Relaxed structures: F-43m GaSb(110) on Fm-3m PbS(100)

2 cells of GaSb(110) on 3 of PbS(100), with [1-10] along [011]; the film is strained by +3.2% and −2.7% in the plane and −0.6% along its normal. The learned potential PET-MAD placed the film on the substrate, for up to three pairs of terminations. DFT then relaxed up to 6 Å on each side of the interface, with the rest of the substrate held and the rest of the film rigid, and the same atoms of each slab alone.

The strained slab of F-43m GaSb(110) alone (22 Ga and 22 Sb atoms), relaxed in r2SCAN+rVV10:
44
Lattice="4.2033 0 0 0 12.6099 0 0 0 35.84" pbc="T T F"
Sb 4.184 3.021 6.93
Sb 4.184 9.326 6.931
Ga 2.082 4.346 7.72
Ga 2.082 10.651 7.72
Ga 4.186 1.686 9.247
Ga 4.185 7.991 9.247
Sb 2.083 0.084 9.358
Sb 2.083 6.388 9.358
Sb 4.184 3.191 11.458
Ga 2.083 4.792 11.495
Sb 4.184 9.496 11.458
Ga 2.083 11.097 11.495
Sb 2.083 0.057 13.627
Ga 4.185 1.65 13.627
Sb 2.083 6.362 13.627
Ga 4.185 7.955 13.627
Sb 4.184 3.209 15.773
Ga 2.083 4.803 15.773
Sb 4.184 9.514 15.773
Ga 2.083 11.108 15.773
Sb 2.083 0.057 17.92
Ga 4.185 1.65 17.92
Sb 2.083 6.362 17.92
Ga 4.185 7.955 17.92
Sb 4.184 3.209 20.066
Ga 2.083 4.803 20.066
Sb 4.184 9.514 20.066
Ga 2.083 11.108 20.066
Sb 2.083 0.057 22.213
Ga 4.185 1.65 22.213
Sb 2.083 6.362 22.213
Ga 4.185 7.955 22.213
Ga 2.086 4.789 24.344
Ga 2.086 11.094 24.344
Sb 4.187 3.186 24.375
Sb 4.187 9.491 24.375
Sb 2.083 0.077 26.472
Sb 2.083 6.382 26.472
Ga 4.188 1.683 26.597
Ga 4.188 7.988 26.597
Ga 2.08 4.346 28.113
Ga 2.08 10.651 28.113
Sb 4.181 3.021 28.908
Sb 4.181 9.326 28.908
